Relaxed structures from a DFT study of B on C's site next to B on Si's site in SiC (P63mc)

They can include metastable forms and reference structures, such as a clean host or a free molecule. Learned potentials proposed many of the starting structures, and made any amorphous part.

A periodic cell (B2C199Si199), relaxed in r2SCAN:
400
Lattice="15.3893 0 0 -7.6947 13.3275 0 0 0 20.1545" pbc="T T T"
Si 3.076 0.002 0
Si 6.156 0 0
Si 9.232 0 0
Si 12.313 0.002 0
Si -1.508 2.654 0.025
Si 1.507 2.654 0.025
Si 4.607 2.661 0.006
Si 7.694 2.664 0.002
Si 10.782 2.661 0.006
Si -3.073 5.324 0
Si 3.073 5.324 0
Si 6.154 5.328 0.002
Si 9.235 5.328 0.002
Si -4.615 7.993 -0.001
Si -1.539 7.996 0
Si 1.539 7.996 0
Si 4.614 7.993 -0.001
Si 7.694 7.996 0.001
Si -6.155 10.663 -0.002
Si -3.078 10.663 0.001
Si 0 10.662 0
Si 3.078 10.663 0.001
Si 6.154 10.663 -0.002
B 7.694 13.142 1.824
C 3.119 0.003 1.892
C 6.166 0 1.889
C 9.223 0 1.889
C 12.269 0.003 1.892
C -1.415 2.602 1.943
C 1.415 2.602 1.943
C 4.591 2.661 1.896
C 7.694 2.665 1.891
C 10.798 2.661 1.896
C -3.069 5.314 1.89
C 0 5.333 1.888
C 3.069 5.314 1.89
C 6.153 5.327 1.892
C 9.236 5.327 1.892
C -4.61 7.984 1.889
C -1.538 7.994 1.89
C 1.537 7.994 1.89
C 4.61 7.984 1.889
C 7.694 7.995 1.892
C 6.144 10.64 1.889
C 9.244 10.64 1.889
C -3.073 10.661 1.891
C 0 10.661 1.89
C 3.073 10.661 1.891
Si 3.038 1.768 2.538
Si 6.147 1.775 2.521
Si 9.241 1.776 2.521
Si 12.351 1.768 2.538
Si -1.524 4.439 2.529
Si 1.523 4.439 2.529
Si 4.613 4.436 2.522
Si 7.694 4.441 2.521
Si 10.776 4.436 2.522
Si -3.07 7.1 2.523
Si 0 7.11 2.521
Si 3.069 7.1 2.523
Si 6.155 7.104 2.521
Si 9.234 7.104 2.521
Si -4.604 9.761 2.523
Si -1.537 9.772 2.521
Si 1.536 9.772 2.521
Si 4.604 9.761 2.523
Si 7.694 9.776 2.526
Si -3.057 12.442 2.522
Si 0 12.44 2.521
Si 3.056 12.442 2.522
Si -6.07 12.426 2.561
Si 6.07 12.426 2.561
B 0 2.177 2.658
C 0 1.824 4.268
C 3.081 1.772 4.426
C 6.156 1.777 4.417
C 9.233 1.777 4.417
C 12.308 1.772 4.426
C -1.541 4.448 4.417
C 1.541 4.448 4.417
C 4.616 4.442 4.418
C 7.694 4.443 4.417
C 10.772 4.442 4.418
C -3.077 7.107 4.417
C 0 7.107 4.416
C 3.077 7.107 4.417
C 6.155 7.109 4.417
C 9.233 7.109 4.417
C -4.614 9.771 4.418
C -1.538 9.772 4.417
C 1.537 9.772 4.417
C 4.613 9.771 4.418
C 7.694 9.78 4.42
C -6.129 12.435 4.443
C -3.071 12.438 4.419
C 0 12.438 4.418
C 3.07 12.438 4.419
C 6.128 12.435 4.443
Si 0 0.021 4.967
Si 6.159 0 5.042
Si 9.23 0 5.042
Si 1.539 2.662 5.017
Si 4.618 2.665 5.041
Si 7.694 2.666 5.039
Si 10.771 2.665 5.041
Si 13.85 2.662 5.017
Si 0 5.332 5.043
Si 3.079 5.332 5.041
Si 6.156 5.331 5.04
Si 9.233 5.331 5.04
Si 12.309 5.332 5.04
Si -4.617 7.996 5.041
Si -1.539 7.996 5.04
Si 1.538 7.996 5.04
Si 4.616 7.996 5.041
Si 7.694 7.999 5.04
Si -6.151 10.661 5.048
Si -3.075 10.661 5.041
Si 0 10.662 5.04
Si 3.075 10.661 5.041
Si 6.15 10.661 5.048
Si -4.604 13.326 5.057
Si 4.603 13.326 5.057
C 0 0.019 6.885
C 3.084 0.002 6.939
C 6.157 0.001 6.931
C 9.232 0.001 6.931
C 12.304 0.002 6.939
C -1.534 2.664 6.912
C 1.533 2.664 6.912
C 4.618 2.666 6.929
C 7.694 2.666 6.929
C 10.771 2.666 6.929
C -3.078 5.332 6.928
C 0 5.332 6.929
C 3.078 5.332 6.928
C 6.156 5.332 6.929
C 9.233 5.332 6.929
C -4.617 7.997 6.929
C -1.539 7.997 6.929
C 1.539 7.997 6.929
C 4.617 7.997 6.929
C 7.694 7.997 6.929
C -6.155 10.661 6.933
C -3.077 10.662 6.93
C 0 10.662 6.929
C 3.077 10.662 6.93
C 6.154 10.661 6.933
Si 1.537 0.89 7.547
Si 13.852 0.89 7.547
Si 7.694 11.562 7.541
Si 4.62 0.89 7.564
Si 7.694 0.89 7.561
Si 10.769 0.89 7.564
Si 0 3.553 7.552
Si 3.076 3.553 7.551
Si 6.156 3.555 7.56
Si 9.233 3.555 7.56
Si 12.313 3.553 7.551
Si -1.54 6.22 7.559
Si 1.539 6.22 7.559
Si 4.617 6.22 7.559
Si 7.694 6.22 7.559
Si 10.772 6.22 7.559
Si -3.078 8.885 7.56
Si 0 8.885 7.56
Si 3.078 8.885 7.56
Si 6.156 8.885 7.561
Si 9.232 8.885 7.561
Si -4.615 11.551 7.562
Si -1.539 11.551 7.56
Si 1.538 11.551 7.56
Si 4.615 11.551 7.562
C 1.537 0.889 9.446
C 13.851 0.889 9.446
C 0 3.554 9.448
C 3.076 3.553 9.449
C 12.313 3.553 9.449
C 7.694 11.557 9.442
C 4.618 0.89 9.457
C 7.694 0.89 9.456
C 10.77 0.89 9.457
C 6.156 3.555 9.455
C 9.233 3.555 9.455
C -1.539 6.22 9.454
C 1.539 6.22 9.454
C 4.617 6.22 9.454
C 7.694 6.22 9.455
C 10.772 6.22 9.454
C -3.078 8.885 9.455
C 0 8.885 9.455
C 3.078 8.885 9.455
C 6.156 8.885 9.456
C 9.233 8.885 9.456
C -4.616 11.551 9.455
C -1.539 11.551 9.456
C 1.538 11.551 9.456
C 4.615 11.551 9.455
Si 0 0.003 10.071
Si 3.077 0.001 10.074
Si 6.156 0.001 10.079
Si 9.233 0.001 10.079
Si 12.312 0.001 10.074
Si -1.538 2.665 10.072
Si 1.538 2.665 10.072
Si 4.616 2.667 10.077
Si 7.694 2.666 10.079
Si 10.772 2.667 10.077
Si -3.078 5.33 10.075
Si 0 5.331 10.075
Si 3.077 5.33 10.075
Si 6.156 5.331 10.078
Si 9.233 5.331 10.078
Si -4.617 7.997 10.078
Si -1.539 7.997 10.078
Si 1.539 7.997 10.078
Si 4.617 7.997 10.078
Si 7.694 7.996 10.078
Si -6.157 10.664 10.072
Si -3.078 10.662 10.078
Si 0 10.662 10.078
Si 3.077 10.662 10.078
Si 6.157 10.664 10.072
C 0 0.001 11.961
C 3.077 0.001 11.963
C 6.156 0.001 11.968
C 9.233 0.001 11.968
C 12.311 0.001 11.963
C -1.539 2.666 11.962
C 1.539 2.666 11.962
C 4.616 2.667 11.966
C 7.694 2.666 11.968
C 10.772 2.667 11.966
C -3.079 5.331 11.965
C 0 5.331 11.963
C 3.078 5.331 11.965
C 6.155 5.331 11.968
C 9.233 5.331 11.968
C -4.617 7.996 11.967
C -1.539 7.996 11.967
C 1.539 7.996 11.967
C 4.617 7.996 11.967
C 7.694 7.996 11.967
C -6.157 10.663 11.963
C -3.078 10.662 11.966
C 0 10.662 11.967
C 3.077 10.662 11.966
C 6.156 10.663 11.963
Si 0 1.778 12.592
Si 3.078 1.778 12.594
Si 6.155 1.778 12.598
Si 9.234 1.778 12.598
Si 12.311 1.778 12.594
Si -1.539 4.443 12.594
Si 1.539 4.443 12.594
Si 4.616 4.443 12.598
Si 7.694 4.443 12.599
Si 10.772 4.443 12.598
Si -3.078 7.107 12.597
Si 0 7.108 12.596
Si 3.078 7.107 12.597
Si 6.155 7.108 12.598
Si 9.233 7.108 12.598
Si -4.617 9.774 12.595
Si -1.539 9.773 12.597
Si 1.539 9.773 12.597
Si 4.617 9.774 12.595
Si 7.694 9.774 12.595
Si -6.156 12.44 12.593
Si -3.078 12.439 12.595
Si 0 12.439 12.598
Si 3.077 12.439 12.595
Si 6.156 12.44 12.593
C 0 1.778 14.486
C 3.078 1.778 14.49
C 6.155 1.778 14.495
C 9.234 1.778 14.495
C 12.311 1.778 14.49
C -1.539 4.445 14.488
C 1.539 4.445 14.488
C 4.616 4.443 14.494
C 7.694 4.443 14.495
C 10.773 4.443 14.494
C -3.078 7.107 14.494
C 0 7.108 14.492
C 3.077 7.107 14.494
C 6.155 7.108 14.494
C 9.233 7.108 14.494
C -4.616 9.772 14.49
C -1.539 9.773 14.493
C 1.539 9.773 14.493
C 4.616 9.772 14.49
C 7.694 9.773 14.49
C -6.156 12.439 14.488
C -3.077 12.438 14.489
C 0 12.439 14.493
C 3.076 12.438 14.489
C 6.155 12.439 14.488
Si 0 0.001 15.109
Si 3.079 -0.001 15.11
Si 6.155 0 15.116
Si 9.234 0 15.116
Si 12.31 -0.001 15.11
Si -1.539 2.668 15.109
Si 1.538 2.668 15.109
Si 4.615 2.666 15.118
Si 7.694 2.666 15.118
Si 10.774 2.666 15.118
Si -3.077 5.33 15.118
Si 0 5.332 15.114
Si 3.077 5.33 15.118
Si 6.155 5.331 15.118
Si 9.234 5.331 15.118
Si -4.617 7.996 15.116
Si -1.539 7.996 15.116
Si 1.539 7.996 15.116
Si 4.616 7.996 15.116
Si 7.694 7.996 15.116
Si -6.155 10.661 15.11
Si -3.078 10.662 15.115
Si 0 10.662 15.116
Si 3.078 10.662 15.115
Si 6.154 10.661 15.11
C 0 0.002 16.998
C 6.156 0 17.005
C 9.233 0 17.005
C -1.538 2.67 16.994
C 1.537 2.67 16.994
C 4.613 2.666 17.01
C 7.694 2.666 17.008
C 10.776 2.666 17.01
C -3.077 5.328 17.01
C 0 5.332 17.004
C 3.076 5.328 17.01
C 6.155 5.33 17.008
C 9.234 5.33 17.008
C -4.616 7.995 17.006
C -1.539 7.996 17.006
C 1.539 7.996 17.006
C 4.616 7.995 17.006
C 7.694 7.996 17.006
C -6.153 10.66 16.998
C -3.078 10.662 17.005
C 0 10.662 17.006
C 3.077 10.662 17.005
C 6.152 10.66 16.998
C -4.613 13.326 16.996
C 4.613 13.326 16.996
Si 1.547 0.896 17.617
Si 4.617 0.888 17.636
Si 7.694 0.888 17.636
Si 10.772 0.888 17.636
Si 13.841 0.896 17.617
Si 3.07 3.55 17.645
Si 12.319 3.55 17.645
Si 0 3.553 17.631
Si 6.153 3.553 17.64
Si 9.235 3.553 17.64
Si -1.539 6.219 17.636
Si 1.538 6.219 17.636
Si 4.615 6.217 17.637
Si 7.694 6.218 17.638
Si 10.774 6.217 17.637
Si -3.078 8.885 17.636
Si 0 8.885 17.636
Si 3.077 8.885 17.636
Si 6.155 8.884 17.635
Si 9.234 8.884 17.635
Si 7.694 11.545 17.617
Si -4.617 11.552 17.633
Si -1.539 11.55 17.636
Si 1.539 11.55 17.636
Si 4.617 11.552 17.633
C 1.554 0.901 19.498
C 4.617 0.887 19.531
C 7.694 0.888 19.531
C 10.772 0.887 19.531
C 13.835 0.901 19.498
C 0 3.557 19.526
C 6.151 3.551 19.536
C 9.238 3.551 19.536
C -1.539 6.22 19.532
C 1.538 6.22 19.532
C 4.613 6.215 19.534
C 7.694 6.217 19.534
C 10.775 6.215 19.534
C -3.078 8.885 19.532
C 0 8.885 19.532
C 3.077 8.885 19.532
C 6.154 8.883 19.532
C 9.235 8.883 19.532
C 7.694 11.533 19.509
C -4.618 11.552 19.531
C -1.539 11.55 19.532
C 1.538 11.55 19.532
C 4.617 11.552 19.531
C 3.06 3.545 19.551
C 12.329 3.544 19.551
Si 0 0.022 20.067
Si 0 5.331 20.151

A periodic cell (B2C199Si199, charge -1, net moment 1 μB), relaxed in r2SCAN:
400
Lattice="15.3893 0 0 -7.6947 13.3275 0 0 0 20.1545" pbc="T T T"
Si 3.072 0.005 0.005
Si 6.155 0.002 0.002
Si 9.233 0.002 0.002
Si 12.316 0.005 0.005
Si -1.514 2.649 0.036
Si 1.513 2.649 0.036
Si 4.607 2.663 0.007
Si 7.694 2.666 0.002
Si 10.781 2.663 0.007
Si -3.074 5.325 0.005
Si -0.001 5.326 0.002
Si 3.073 5.325 0.005
Si 6.154 5.331 0.003
Si 9.234 5.331 0.003
Si -4.617 7.996 0.002
Si -1.54 7.995 0.001
Si 1.538 7.995 0.001
Si 4.616 7.996 0.002
Si 7.694 8.001 0.003
Si -6.161 10.672 0.007
Si -3.081 10.665 0.003
Si -0.001 10.663 0.002
Si 3.08 10.665 0.003
Si 6.16 10.672 0.007
C 3.116 0 1.891
C 6.165 0 1.89
C 9.224 0 1.89
C 12.273 0 1.891
B -0.001 0.062 1.914
C -1.439 2.618 1.937
C 1.438 2.618 1.937
C 4.596 2.663 1.894
C 7.694 2.666 1.891
C 10.792 2.663 1.894
C -3.07 5.32 1.892
C -0.001 5.331 1.889
C 3.069 5.32 1.892
C 6.153 5.33 1.892
C 9.235 5.33 1.892
C -4.612 7.99 1.891
C -1.538 7.995 1.89
C 1.537 7.995 1.89
C 4.611 7.99 1.891
C 7.694 8 1.893
C -6.148 10.657 1.893
C -3.074 10.661 1.891
C -0.001 10.661 1.891
C 3.073 10.661 1.891
C 6.147 10.657 1.893
Si 3.033 1.769 2.526
Si 6.146 1.777 2.519
Si 9.242 1.777 2.519
Si 12.355 1.769 2.526
Si -1.523 4.419 2.521
Si 1.521 4.419 2.521
Si 4.61 4.438 2.519
Si 7.694 4.442 2.519
Si 10.778 4.438 2.519
Si -3.073 7.1 2.521
Si -0.001 7.103 2.519
Si 3.072 7.1 2.521
Si 6.155 7.109 2.52
Si 9.233 7.109 2.52
Si -4.615 9.772 2.52
Si -1.539 9.772 2.52
Si 1.538 9.772 2.52
Si 4.614 9.772 2.52
Si 7.694 9.788 2.521
Si -3.067 12.444 2.52
Si -0.001 12.441 2.52
Si 3.066 12.444 2.52
Si -6.124 12.46 2.541
Si 6.123 12.46 2.541
B -0.001 1.995 2.598
C -0.001 1.805 4.295
C 3.078 1.772 4.421
C 6.155 1.777 4.416
C 9.233 1.777 4.416
C 12.311 1.772 4.421
C -1.54 4.445 4.415
C 1.539 4.445 4.415
C 4.616 4.442 4.416
C 7.694 4.443 4.416
C 10.773 4.442 4.416
C -3.078 7.107 4.417
C -0.001 7.107 4.416
C 3.077 7.107 4.417
C 6.155 7.109 4.417
C 9.233 7.109 4.416
C -4.614 9.771 4.417
C -1.538 9.772 4.416
C 1.537 9.772 4.416
C 4.613 9.771 4.417
C 7.694 9.779 4.42
C -6.132 12.432 4.442
C -3.072 12.438 4.418
C -0.001 12.439 4.417
C 3.071 12.438 4.418
C 6.131 12.432 4.442
Si -0.001 0.022 4.971
Si 6.156 0 5.039
Si 9.232 0 5.039
Si -1.524 2.656 5.008
Si 1.523 2.656 5.008
Si 4.611 2.662 5.035
Si 7.694 2.665 5.036
Si 10.777 2.662 5.035
Si -3.075 5.328 5.035
Si -0.001 5.327 5.036
Si 3.074 5.328 5.035
Si 6.154 5.331 5.037
Si 9.234 5.331 5.037
Si -4.616 7.997 5.037
Si -1.539 7.995 5.037
Si 1.538 7.995 5.037
Si 4.615 7.997 5.037
Si 7.694 8.002 5.037
Si -6.152 10.666 5.043
Si -3.078 10.662 5.037
Si -0.001 10.662 5.038
Si 3.077 10.662 5.037
Si 6.151 10.666 5.043
Si -4.613 13.325 5.047
Si 4.612 13.325 5.047
C -0.001 0.012 6.896
C 3.083 0.002 6.936
C 6.156 0.001 6.93
C 9.232 0.001 6.93
C 12.305 0.002 6.936
C -1.535 2.663 6.913
C 1.534 2.663 6.913
C 4.617 2.666 6.927
C 7.694 2.666 6.928
C 10.772 2.666 6.927
C -3.078 5.331 6.927
C -0.001 5.331 6.927
C 3.077 5.331 6.927
C 6.155 5.331 6.928
C 9.233 5.331 6.928
C -4.617 7.996 6.929
C -1.539 7.996 6.928
C 1.538 7.996 6.928
C 4.616 7.996 6.929
C 7.694 7.996 6.929
C -6.155 10.66 6.933
C -3.078 10.662 6.929
C -0.001 10.662 6.929
C 3.077 10.662 6.929
C 6.154 10.66 6.933
Si 1.534 0.889 7.545
Si 13.854 0.889 7.545
Si -0.001 3.55 7.548
Si 3.073 3.55 7.548
Si 12.316 3.55 7.548
Si 7.694 11.561 7.542
Si 4.617 0.89 7.56
Si 7.694 0.889 7.558
Si 10.771 0.89 7.56
Si 6.154 3.554 7.556
Si 9.234 3.554 7.556
Si -1.539 6.218 7.556
Si 1.538 6.218 7.556
Si 4.615 6.219 7.557
Si 7.694 6.22 7.557
Si 10.773 6.219 7.557
Si -3.079 8.885 7.557
Si -0.001 8.885 7.557
Si 3.077 8.885 7.557
Si 6.156 8.886 7.559
Si 9.232 8.886 7.559
Si -4.617 11.552 7.558
Si -1.54 11.551 7.558
Si 1.539 11.551 7.558
Si 4.616 11.552 7.558
C 1.538 0.889 9.448
C 13.851 0.889 9.448
C -0.001 3.554 9.449
C 3.076 3.553 9.449
C 12.312 3.553 9.449
C 7.694 11.555 9.446
C 4.618 0.89 9.456
C 7.694 0.89 9.455
C 10.77 0.89 9.456
C 6.155 3.555 9.454
C 9.233 3.555 9.454
C -1.54 6.22 9.453
C 1.538 6.22 9.453
C 4.616 6.219 9.454
C 7.694 6.22 9.454
C 10.772 6.219 9.454
C -3.078 8.885 9.454
C -0.001 8.885 9.455
C 3.077 8.885 9.454
C 6.155 8.884 9.456
C 9.233 8.884 9.456
C -4.616 11.55 9.455
C -1.539 11.551 9.455
C 1.538 11.551 9.455
C 4.615 11.55 9.455
Si -0.001 0.002 10.071
Si 3.076 0.001 10.073
Si 6.155 0.001 10.078
Si 9.233 0.001 10.078
Si 12.312 0.001 10.073
Si -1.539 2.665 10.071
Si 1.537 2.665 10.071
Si 4.615 2.667 10.075
Si 7.694 2.666 10.077
Si 10.773 2.667 10.075
Si -3.078 5.33 10.074
Si -0.001 5.33 10.073
Si 3.077 5.33 10.074
Si 6.155 5.331 10.077
Si 9.233 5.331 10.077
Si -4.618 7.996 10.077
Si -1.54 7.996 10.076
Si 1.539 7.996 10.076
Si 4.617 7.996 10.077
Si 7.694 7.996 10.078
Si -6.158 10.664 10.073
Si -3.079 10.662 10.077
Si -0.001 10.662 10.077
Si 3.078 10.662 10.077
Si 6.157 10.664 10.073
C -0.001 0.001 11.962
C 3.077 0.001 11.964
C 6.156 0.001 11.967
C 9.233 0.001 11.967
C 12.311 0.001 11.964
C -1.54 2.666 11.963
C 1.538 2.666 11.963
C 4.616 2.667 11.966
C 7.694 2.666 11.967
C 10.772 2.667 11.966
C -3.079 5.331 11.965
C -0.001 5.331 11.964
C 3.078 5.331 11.965
C 6.155 5.331 11.967
C 9.233 5.331 11.967
C -4.617 7.996 11.967
C -1.54 7.996 11.967
C 1.539 7.996 11.967
C 4.616 7.996 11.967
C 7.694 7.996 11.967
C -6.157 10.663 11.964
C -3.078 10.662 11.966
C -0.001 10.662 11.967
C 3.077 10.662 11.966
C 6.156 10.663 11.964
Si -0.001 1.778 12.594
Si 3.077 1.778 12.595
Si 6.155 1.778 12.598
Si 9.234 1.778 12.598
Si 12.311 1.778 12.595
Si -1.539 4.443 12.595
Si 1.538 4.443 12.595
Si 4.616 4.443 12.598
Si 7.694 4.443 12.598
Si 10.772 4.443 12.598
Si -3.078 7.108 12.598
Si -0.001 7.108 12.597
Si 3.077 7.108 12.598
Si 6.155 7.108 12.598
Si 9.233 7.108 12.598
Si -4.618 9.774 12.596
Si -1.54 9.774 12.598
Si 1.539 9.774 12.598
Si 4.617 9.774 12.596
Si 7.694 9.774 12.596
Si -6.157 12.44 12.594
Si -3.079 12.44 12.596
Si -0.001 12.44 12.598
Si 3.078 12.44 12.596
Si 6.156 12.44 12.594
C -0.001 1.778 14.488
C 3.077 1.778 14.49
C 6.155 1.778 14.494
C 9.234 1.778 14.494
C 12.311 1.778 14.49
C -1.539 4.445 14.489
C 1.538 4.445 14.489
C 4.616 4.443 14.494
C 7.694 4.443 14.494
C 10.772 4.443 14.494
C -3.078 7.108 14.494
C -0.001 7.108 14.492
C 3.077 7.108 14.494
C 6.155 7.108 14.494
C 9.233 7.108 14.494
C -4.617 9.774 14.491
C -1.539 9.774 14.493
C 1.538 9.774 14.493
C 4.616 9.774 14.491
C 7.694 9.774 14.492
C -6.156 12.44 14.489
C -3.077 12.439 14.49
C -0.001 12.439 14.493
C 3.076 12.439 14.49
C 6.155 12.44 14.489
Si -0.001 0.001 15.115
Si 3.078 0 15.114
Si 6.155 0 15.117
Si 9.233 0 15.117
Si 12.31 0 15.114
Si -1.539 2.668 15.113
Si 1.538 2.668 15.113
Si 4.614 2.666 15.12
Si 7.694 2.666 15.119
Si 10.774 2.666 15.12
Si -3.078 5.33 15.119
Si -0.001 5.331 15.117
Si 3.076 5.33 15.119
Si 6.155 5.331 15.119
Si 9.233 5.331 15.119
Si -4.617 7.997 15.118
Si -1.539 7.997 15.118
Si 1.538 7.997 15.118
Si 4.616 7.997 15.118
Si 7.694 7.998 15.118
Si -6.156 10.663 15.116
Si -3.079 10.663 15.117
Si -0.001 10.662 15.117
Si 3.078 10.663 15.117
Si 6.155 10.663 15.116
C -0.001 0.003 16.998
C 3.081 -0.001 16.997
C 6.155 0.001 17.005
C 9.233 0 17.005
C 12.308 -0.001 16.997
C -1.538 2.67 16.996
C 1.537 2.67 16.996
C 4.613 2.667 17.009
C 7.694 2.667 17.007
C 10.775 2.667 17.009
C -3.078 5.329 17.009
C -0.001 5.331 17.005
C 3.076 5.329 17.009
C 6.155 5.331 17.007
C 9.233 5.331 17.007
C -4.617 7.997 17.006
C -1.539 7.997 17.006
C 1.538 7.997 17.006
C 4.616 7.997 17.006
C 7.694 7.998 17.006
C -6.155 10.663 17.001
C -3.078 10.663 17.005
C -0.001 10.662 17.006
C 3.077 10.663 17.005
C 6.154 10.663 17.001
Si 1.544 0.894 17.629
Si 4.615 0.888 17.638
Si 7.694 0.889 17.637
Si 10.773 0.888 17.638
Si 13.845 0.894 17.629
Si -0.001 3.551 17.639
Si 3.07 3.55 17.648
Si 6.153 3.554 17.641
Si 9.235 3.554 17.641
Si 12.319 3.55 17.648
Si -1.539 6.219 17.639
Si 1.538 6.219 17.639
Si 4.615 6.219 17.64
Si 7.694 6.221 17.639
Si 10.773 6.219 17.64
Si -3.078 8.886 17.638
Si -0.001 8.885 17.638
Si 3.077 8.886 17.638
Si 6.155 8.888 17.639
Si 9.233 8.888 17.639
Si -4.619 11.553 17.637
Si -1.54 11.551 17.637
Si 1.539 11.551 17.637
Si 4.618 11.553 17.637
Si 7.694 11.553 17.635
C 1.552 0.899 19.502
C 4.618 0.888 19.531
C 7.694 0.889 19.531
C 10.77 0.888 19.531
C 13.836 0.899 19.502
C 3.064 3.548 19.548
C 12.325 3.548 19.548
C -0.001 3.554 19.53
C 6.152 3.553 19.535
C 9.236 3.553 19.535
C -1.539 6.22 19.532
C 1.538 6.22 19.532
C 4.614 6.218 19.534
C 7.694 6.22 19.534
C 10.774 6.218 19.534
C -3.078 8.886 19.532
C -0.001 8.885 19.532
C 3.077 8.886 19.532
C 6.154 8.887 19.534
C 9.234 8.887 19.534
C 7.694 11.549 19.52
C -4.617 11.553 19.532
C -1.539 11.551 19.532
C 1.538 11.551 19.532
C 4.616 11.553 19.532
Si -0.001 0.028 20.139
